Relaxed surfaces of Sc2SnO2 (I4/mmm)

Miller indices refer to the conventional cell with roughly a = 3.6 Å, c = 13.4 Å. A slab's termination, or an adsorbate's site, needn't be the most stable one. Unless it was free, the lattice is the bulk crystal's, which may come from another functional.

A (318) slab (22 O, 22 Sc and 11 Sn atoms), relaxed in r2SCAN+rVV10:
55
Lattice="8.7068 0 0 4.3239 10.392 0 0 0 25.1588" pbc="T T F"
O 10.85 7.874 7.286
Sc 10.276 6.078 7.845
O 6.013 0.793 8.13
O 3.462 5.877 8.198
Sc 4.009 7.781 8.3
Sn 7.466 7.16 8.353
Sc 9.849 9.259 8.352
O 5.184 3.915 9.106
Sn 6.797 10.14 9.068
Sc 7.802 0.858 9.266
Sc 4.856 1.984 9.273
O 11.683 9.268 9.254
Sn 1.453 3.374 9.882
Sc 3.977 5.2 10.043
Sc 6.953 4.223 10.116
O 6.637 2.18 10.2
O 4.259 7.31 10.222
Sn 9.394 6.524 10.709
O 5.755 5.488 11.129
Sc 6.139 7.509 11.077
O 8.01 0.325 11.19
Sc 11.872 8.712 11.278
Sn 8.59 9.997 11.519
Sc 1.198 0.486 12.057
O 7.282 3.697 12.088
O 5.024 8.869 12.138
Sc 6.863 1.703 12.214
Sn 3.652 2.764 12.579
Sc 9.148 3.826 12.945
O 6.605 7.052 13.021
O 8.73 1.832 13.071
Sc 6.106 5.043 13.102
Sn 3.038 5.924 13.64
Sc 8.464 7.209 13.881
O 1.55 0.041 14.03
O 8.002 5.204 13.969
Sc 5.489 8.412 14.081
Sn 10.942 9.397 14.45
O 7.37 8.611 14.937
Sc 9.059 1.306 15.043
O 9.375 3.349 14.959
Sc 3.328 0.329 15.116
Sn 5.852 2.155 15.277
Sc 2.449 3.545 15.886
Sc 8.21 4.671 15.893
O 8.653 6.653 15.905
O 2.121 1.614 16.053
Sn 4.832 5.781 16.091
Sc 10.487 6.662 16.807
Sn 4.163 8.761 16.806
Sc 7.62 8.14 16.859
O 9.998 4.736 17.028
O 8.166 10.044 16.96
Sc 10.059 9.843 17.314
O 9.486 8.047 17.873

A (219) slab (20 O, 20 Sc and 10 Sn atoms), relaxed in r2SCAN+rVV10 with the first 20 atoms held:
50
Lattice="7.9751 0 0 -2.3925 9.7737 0 0 0 25.1847" pbc="T T F"
O 0 0.677 10.698
Sc -0.798 9.176 10.902
Sc 0.798 2.537 11.035
Sn 0 5.857 10.968
O 2.393 1.263 11.239
O 4.785 1.848 11.78
Sc 6.38 0.574 11.985
Sc 5.583 3.709 12.118
Sn 4.785 7.028 12.051
O 7.178 2.434 12.322
O 1.595 3.02 12.863
Sc 3.19 1.745 13.067
Sn 1.595 8.199 13.134
Sc 2.393 4.88 13.2
O 3.988 3.605 13.404
O 6.38 4.191 13.946
Sc 0 2.916 14.15
Sn -1.595 9.371 14.216
Sc -0.798 6.051 14.283
O 0.798 4.777 14.487
O -1.08 6.866 7.35
O 1.418 7.396 7.802
Sc -0.123 8.624 7.78
Sn 1.219 2.779 7.879
Sc 0.443 5.683 7.902
O 4.021 8.164 8.317
Sc 5.449 6.853 8.742
Sc 7.181 0.211 8.92
Sn 6.402 3.617 8.936
O -1.624 8.672 9.09
O 0.791 9.354 9.423
Sc 2.407 7.986 9.492
Sn 3.059 4.743 9.852
Sc 3.976 1.423 9.986
O 5.556 0.107 10.077
O 3.217 5.347 15.108
Sc 4.796 4.031 15.198
Sn 5.714 0.711 15.333
Sc 3.973 7.241 15.693
O 5.589 5.874 15.762
O 0.029 6.555 16.095
Sn 2.371 1.837 16.249
Sc 1.592 5.243 16.265
Sc 0.931 8.374 16.443
O 2.359 7.063 16.868
Sn -0.422 2.675 17.306
Sc -2.038 9.544 17.283
Sc -1.472 6.603 17.405
O 4.962 7.832 17.382
O -0.515 8.361 17.835

A (215) slab (16 O, 16 Sc and 8 Sn atoms), relaxed in r2SCAN+rVV10:
40
Lattice="7.9751 0 0 -3.9875 7.74 0 0 0 25.474" pbc="T T F"
O 2.245 5.391 7.475
Sc 3.623 4.048 7.831
O 4.682 5.618 8.159
Sn 1.458 2.009 8.464
Sc 3.25 6.979 8.469
Sc 0.737 5.038 8.76
O -0.755 6.298 8.772
Sn 6.43 2.626 9.463
O 1.6 6.687 9.596
Sc 3.922 0.168 9.819
Sc -2.284 5.705 9.916
O 3.998 6.882 10.317
Sn 3.006 3.358 10.749
O -1.598 7.347 10.997
Sc 0.768 0.857 11.196
Sc 2.355 6.486 11.518
O 4.766 0.052 11.694
Sn -0.173 4.067 11.916
O 7.159 0.394 12.409
Sc 5.603 1.725 12.576
Sc -0.818 7.314 12.898
O 1.613 0.905 13.065
Sn 4.959 4.972 13.558
O 4.007 1.247 13.78
Sc 2.43 2.553 13.956
Sc 0.029 0.442 14.278
O 6.383 1.692 14.477
Sn 1.779 5.681 14.725
O 0.788 2.157 15.157
Sc -0.907 3.334 15.558
Sc 4.851 1.131 15.655
O 3.186 2.352 15.878
Sn -1.645 6.413 16.011
O 5.54 2.741 16.702
Sc 4.048 4.001 16.714
Sc 1.535 2.06 17.005
Sn 3.327 7.03 17.01
O 0.103 3.421 17.315
Sc 1.162 4.991 17.643
O 2.54 3.648 17.999

A (215) slab (24 O, 24 Sc and 12 Sn atoms), relaxed in r2SCAN+rVV10:
60
Lattice="7.9751 0 0 -3.9875 7.74 0 0 0 30.9422" pbc="T T F"
O 2.251 5.361 7.473
Sc 3.605 4.004 7.856
O 4.685 5.556 8.18
Sn 1.355 1.983 8.414
Sc 3.27 6.941 8.457
Sc 0.734 5.032 8.753
O -0.762 6.292 8.772
Sn 6.486 2.633 9.494
O 1.598 6.699 9.572
Sc 3.915 0.17 9.8
Sc -2.272 5.691 9.934
O 3.997 6.854 10.317
Sn 2.916 3.345 10.728
O -1.596 7.353 10.985
Sc 0.759 0.836 11.197
Sc 2.337 6.489 11.501
O 4.767 0.075 11.666
Sn -0.16 4.132 12.012
O 7.151 0.371 12.407
Sc 5.615 1.737 12.544
Sc -0.805 7.351 12.893
O 1.584 0.882 13.064
Sn 4.955 5.041 13.577
O 3.982 1.33 13.718
Sc 2.371 2.582 13.912
Sc 0.003 0.385 14.292
O 6.389 1.685 14.431
Sn 1.503 5.824 14.893
O 0.806 2.073 15.139
Sc -0.791 3.356 15.327
Sc 4.779 1.23 15.615
O 3.181 2.513 15.803
Sn -1.503 6.502 16.05
O 5.574 2.901 16.511
Sc 3.984 4.201 16.651
Sc 1.616 2.004 17.03
O 0.006 3.256 17.224
Sn 3.02 7.285 17.365
O 2.403 3.704 17.878
Sc 0.805 4.975 18.049
Sc 6.348 2.849 18.398
O 4.811 4.215 18.535
Sn 4.147 0.454 18.93
O -0.779 4.511 19.276
Sc -2.337 5.837 19.442
Sc 3.229 3.75 19.745
O 1.596 4.973 19.957
Sn 1.071 1.241 20.215
O 3.978 5.472 20.625
Sc 2.272 6.634 21.008
Sc 0.072 4.416 21.142
Sn 5.476 1.953 21.448
O -1.598 5.627 21.37
O 0.762 6.034 22.17
Sc -0.734 7.294 22.189
Sn 2.632 2.603 22.529
Sc 4.705 5.385 22.485
O 3.29 6.77 22.762
Sc 0.382 0.582 23.087
O -2.251 6.964 23.469

A (101) slab (10 O, 10 Sc and 5 Sn atoms), relaxed in r2SCAN+rVV10 with the first 11 atoms held:
25
Lattice="3.5666 0 0 -1.7833 6.8693 0 0 0 30.9263" pbc="T T F"
Sn 1.783 5.018 12.019
O 1.783 1.351 12.88
Sc 0 2.332 13.143
Sc 0 6.777 14.339
O 0 0.888 14.602
Sn 1.783 4.092 15.463
O 1.783 0.426 16.324
Sc 0 1.406 16.588
Sc 0 5.852 17.783
O 1.783 6.832 18.046
Sn 1.783 3.166 18.907
O 0 1.697 7.301
Sc 1.783 0.81 7.583
Sn 1.783 5.407 8.981
O 1.783 1.844 9.224
Sc 0 2.795 9.226
Sc 1.783 0.711 10.977
O 0 1.795 11.058
Sc 0 0.603 19.949
O 0 6.389 19.868
Sc 0 5.388 21.701
O 1.783 6.34 21.702
Sn 1.783 2.776 21.945
Sc 0 0.504 23.343
O 0 6.487 23.626

A (107) slab (14 O, 14 Sc and 7 Sn atoms), relaxed in r2SCAN+rVV10:
35
Lattice="3.5666 0 0 -1.7833 14.1362 0 0 0 25.8982" pbc="T T F"
Sc 0 4.763 7.644
O 0 6.777 7.673
Sn 0 12.449 8.104
O 1.783 5.008 8.383
Sc 1.783 7.135 8.625
O 0 3.121 8.896
Sc 0 0.996 9.238
Sn 0 9.834 9.403
O 1.783 1.577 9.997
Sc 1.783 3.62 9.999
O 0 0.055 10.983
Sc 1.783 12.137 11.003
Sn 0 6.066 11.277
Sc 1.783 0.56 11.889
O 0 12.623 11.901
Sc 1.783 8.886 12.348
O 1.783 10.96 12.67
Sn 0 3.077 12.949
O 0 9.33 13.228
Sc 0 11.404 13.55
Sc 1.783 5.593 14.009
O 1.783 7.667 13.997
Sn 0 0.088 14.621
O 0 6.098 14.916
Sc 0 8.152 14.895
Sc 1.783 2.533 15.899
O 1.783 4.576 15.902
Sn 1.783 10.456 16.496
Sc 0 5.157 16.66
O 0 3.032 17.002
Sc 0 13.154 17.273
O 1.783 1.145 17.515
Sn 1.783 7.841 17.794
O 1.783 13.513 18.226
Sc 0 1.39 18.254

A (2 1 11) slab (44 O, 44 Sc and 22 Sn atoms), relaxed in r2SCAN+rVV10:
110
Lattice="11.2557 0 0 -3.3904 15.5856 0 0 0 25.4825" pbc="T T F"
Sn 0.188 0.498 7.668
O 2.469 14.73 7.687
O 4.058 6.79 7.785
Sc 5.936 6.169 7.873
Sc 4.408 14.139 7.902
O 3.498 12.403 8.148
O 5.082 4.49 8.287
Sn -1.024 11.662 8.425
O 6.75 2.302 8.489
O 4.903 10.065 8.542
Sc 1.662 13.062 8.452
Sn 0.682 3.236 8.551
Sc 3.248 5.143 8.691
Sc 8.725 1.88 8.948
O 6.161 7.881 8.907
Sc 6.878 9.784 8.857
Sc 5.786 0.639 9.026
Sn -0.913 14.852 9.04
O 7.79 0.097 9.142
Sc 4.049 8.336 9.081
O 7.361 5.61 9.235
O 5.56 13.444 9.408
Sn 1.094 7.202 9.49
Sc 4.51 11.629 9.737
Sc 6.322 3.769 9.764
Sc 9.37 5.195 9.813
Sc 7.588 13.1 9.822
O 8.379 3.465 10.145
O 6.606 11.284 10.085
Sn 1.524 10.122 10.216
Sn 3.351 2.266 10.37
O 7.908 9.064 10.414
O 9.465 1.23 10.704
Sc 7.026 7.198 10.702
Sc -1.308 8.681 10.788
Sc 0.259 0.88 10.88
O 9.016 6.829 10.938
Sc 5.219 14.951 10.922
O 7.244 14.611 11.084
Sn 2.258 13.809 11.351
Sn 4.132 5.922 11.541
O 8.43 12.411 11.506
O 10.125 4.622 11.564
Sc -0.782 12.041 11.618
Sc 0.91 4.215 11.698
Sc 7.514 10.597 11.834
Sc 9.171 2.819 11.972
O -1.73 10.24 12.032
O -0.06 2.456 12.126
Sn 6.069 1.29 12.159
Sn 4.606 9 12.305
O 1.109 0.23 12.624
O -0.58 8.039 12.562
Sc -0.221 15.522 12.637
Sc 1.484 7.672 12.671
Sc 9.817 6.212 12.811
Sc 8.132 13.948 12.846
O 0.625 5.846 12.92
O -1.063 13.654 12.859
Sn 6.695 4.885 13.178
Sn 5.233 12.594 13.324
O 0.106 11.428 13.357
O 1.775 3.644 13.45
Sc 2.13 11.065 13.511
Sc 3.788 3.287 13.649
Sc -0.864 9.67 13.785
Sc 0.828 1.843 13.865
Sn 7.169 7.962 13.941
O 1.177 9.263 13.919
O 2.871 1.474 13.976
Sn 9.043 0.076 14.132
O 0.667 14.859 14.398
O 2.285 7.055 14.545
Sc -0.213 13.004 14.603
Sc 2.692 14.519 14.561
Sc 1.353 5.204 14.695
Sc 4.275 6.687 14.781
O 1.837 12.655 14.778
O 3.393 4.821 15.069
Sn 7.95 11.619 15.112
Sn 9.777 3.763 15.267
O 2.922 10.42 15.338
O 4.695 2.6 15.398
Sc 3.713 0.784 15.661
Sc 6.792 2.255 15.746
Sc 1.931 8.689 15.67
Sc 4.979 10.116 15.718
Sn -1.048 6.682 15.993
O 5.742 0.441 16.074
O 3.94 8.275 16.247
O 3.511 13.787 16.34
Sc 7.252 5.548 16.401
Sn -2.431 14.618 16.443
Sc 2.576 12.005 16.534
Sc 5.515 13.246 16.457
Sc 4.423 4.1 16.626
O 5.14 6.004 16.576
Sc 8.053 8.741 16.791
O 6.398 3.82 16.941
Sn -0.636 10.648 16.932
Sc 9.64 0.823 17.031
O 4.551 11.582 16.994
Sn 1.07 2.223 17.057
O 6.219 9.395 17.196
O 7.803 1.481 17.335
Sc 5.366 7.716 17.61
Sc 3.503 15.331 17.581
O 7.243 7.095 17.698
Sn -0.142 13.387 17.815
O 5.442 14.741 17.796

A (109) slab (16 O, 16 Sc and 8 Sn atoms), relaxed in r2SCAN+rVV10 with the first 15 atoms held:
40
Lattice="3.5666 0 0 -1.7833 17.3665 0 0 0 25.7155" pbc="T T F"
O 1.783 16.985 11.197
Sc 0 1.655 11.454
Sn 1.783 7.478 11.537
Sc 0 13.302 11.621
O 0 15.337 11.878
O 1.783 13.689 12.559
Sc 1.783 15.725 12.816
Sn 1.783 4.182 12.9
Sc 0 10.005 12.983
O 0 12.041 13.24
O 1.783 10.393 13.921
Sc 1.783 12.429 14.178
Sn 1.783 0.886 14.262
Sc 0 6.709 14.346
O 0 8.745 14.603
Sn 0 0.13 7.559
Sc 1.783 6.303 7.708
O 1.783 8.293 7.735
Sn 1.783 14.739 8.269
O 0 6.527 8.509
Sc 0 8.642 8.721
Sc 1.783 2.531 8.932
O 1.783 4.654 8.93
O 0 2.998 9.806
Sc 0 5.04 10.05
Sn 1.783 10.68 10.284
Sc 0 16.63 10.268
O 1.783 1.311 10.517
O 1.783 7.117 15.502
Sc 1.783 9.227 15.495
Sc 0 3.134 15.584
O 0 5.248 15.917
Sn 0 14.446 15.961
O 1.783 3.511 16.676
Sc 1.783 5.519 16.721
Sc 1.783 16.956 16.911
Sn 0 11.689 17.01
O 0 1.704 17.201
O 0 17.294 17.9
Sc 1.783 1.916 17.971

A (104) slab (36 O, 36 Sc and 18 Sn atoms), relaxed in r2SCAN+rVV10 with the first 36 atoms held:
90
Lattice="3.5666 0 0 0 38.9644 0 0 0 25.8299" pbc="T T F"
Sn 1.783 3.212 11.093
O 0 8.082 11.093
O 0 17.824 11.093
Sn 1.783 22.694 11.093
O 0 27.565 11.093
O 0 37.306 11.093
Sc 0 6.085 11.564
Sc 0 25.567 11.564
Sc 1.783 8.774 11.837
Sc 1.783 28.256 11.837
O 1.783 6.777 12.308
Sn 0 11.647 12.308
O 1.783 16.518 12.308
O 1.783 26.259 12.308
Sn 0 31.129 12.308
O 1.783 36 12.308
Sc 1.783 14.521 12.779
Sc 1.783 34.003 12.779
Sc 0 17.209 13.051
Sc 0 36.691 13.051
Sn 1.783 0.6 13.522
O 0 5.471 13.522
O 0 15.212 13.522
Sn 1.783 20.082 13.522
O 0 24.953 13.522
O 0 34.694 13.522
Sc 0 3.474 13.993
Sc 0 22.956 13.993
Sc 1.783 6.162 14.266
Sc 1.783 25.644 14.266
O 1.783 4.165 14.737
Sn 0 9.035 14.737
O 1.783 13.906 14.737
O 1.783 23.647 14.737
Sn 0 28.518 14.737
O 1.783 33.388 14.737
O 1.783 2.179 7.193
O 1.783 22.08 7.329
Sn 0 36.04 7.619
Sc 0 2.859 7.944
Sc 1.783 0.232 7.974
Sc 1.783 20.195 7.963
Sc 0 22.746 8.154
O 0 10.609 8.422
O 0 30.212 8.498
O 0 0.935 8.6
O 0 20.664 8.634
Sn 1.783 25.302 8.734
Sn 1.783 5.478 8.832
Sc 0 8.656 9.165
Sc 1.783 11.293 9.18
Sc 0 28.21 9.184
Sc 1.783 30.858 9.254
O 1.783 19.07 9.701
Sn 0 33.797 9.661
O 1.783 9.35 9.798
O 1.783 28.913 9.841
O 1.783 38.651 9.898
Sn 0 13.941 10.038
Sc 1.783 17.093 10.415
Sc 1.783 36.615 10.372
Sc 0 19.839 10.593
Sc 0 0.368 10.66
Sc 1.783 11.879 15.17
Sc 1.783 31.373 15.237
Sc 0 34.119 15.415
Sc 0 14.597 15.458
Sn 1.783 37.271 15.792
O 0 12.561 15.932
O 0 2.898 16.031
O 0 22.298 15.989
O 0 32.141 16.129
Sn 1.783 17.415 16.169
Sc 0 20.353 16.576
Sc 1.783 23.002 16.646
Sc 0 0.954 16.65
Sc 1.783 3.591 16.665
Sn 0 6.769 16.998
Sn 0 25.91 17.096
O 1.783 11.312 17.23
O 1.783 30.548 17.196
O 1.783 21 17.332
O 1.783 1.639 17.408
Sc 1.783 28.465 17.676
Sc 1.783 9.388 17.886
Sc 0 12.015 17.855
Sc 0 31.016 17.867
Sn 1.783 15.172 18.211
O 0 29.132 18.501
O 0 10.068 18.637

A (104) slab (18 O, 18 Sc and 9 Sn atoms), relaxed in r2SCAN+rVV10 with the first 18 atoms held:
45
Lattice="3.5666 0 0 0 19.4822 0 0 0 25.8299" pbc="T T F"
Sn 1.783 3.212 11.093
O 0 8.082 11.093
O 0 17.824 11.093
Sc 0 6.085 11.564
Sc 1.783 8.774 11.837
O 1.783 6.777 12.308
Sn 0 11.647 12.308
O 1.783 16.518 12.308
Sc 1.783 14.521 12.779
Sc 0 17.209 13.051
Sn 1.783 0.6 13.522
O 0 5.471 13.522
O 0 15.212 13.522
Sc 0 3.474 13.993
Sc 1.783 6.162 14.266
O 1.783 4.165 14.737
Sn 0 9.035 14.737
O 1.783 13.906 14.737
O 1.783 2.581 7.324
Sc 1.783 0.697 7.961
Sc 0 3.247 8.152
O 0 10.629 8.399
O 0 1.171 8.632
Sn 1.783 5.789 8.752
Sc 1.783 11.304 9.147
Sc 0 8.671 9.168
O 1.783 19.073 9.708
O 1.783 9.399 9.823
Sn 0 13.944 10.043
Sc 1.783 17.092 10.414
Sc 0 0.36 10.594
Sc 1.783 11.883 15.172
Sc 0 14.598 15.457
O 0 12.561 15.933
O 0 2.852 16.011
Sn 1.783 17.417 16.18
Sc 0 0.865 16.542
Sc 1.783 3.514 16.644
Sn 0 6.778 16.995
O 1.783 11.313 17.232
O 1.783 1.528 17.308
Sc 1.783 9.394 17.897
Sc 0 12.019 17.858
Sn 1.783 15.162 18.215
O 0 10.075 18.644
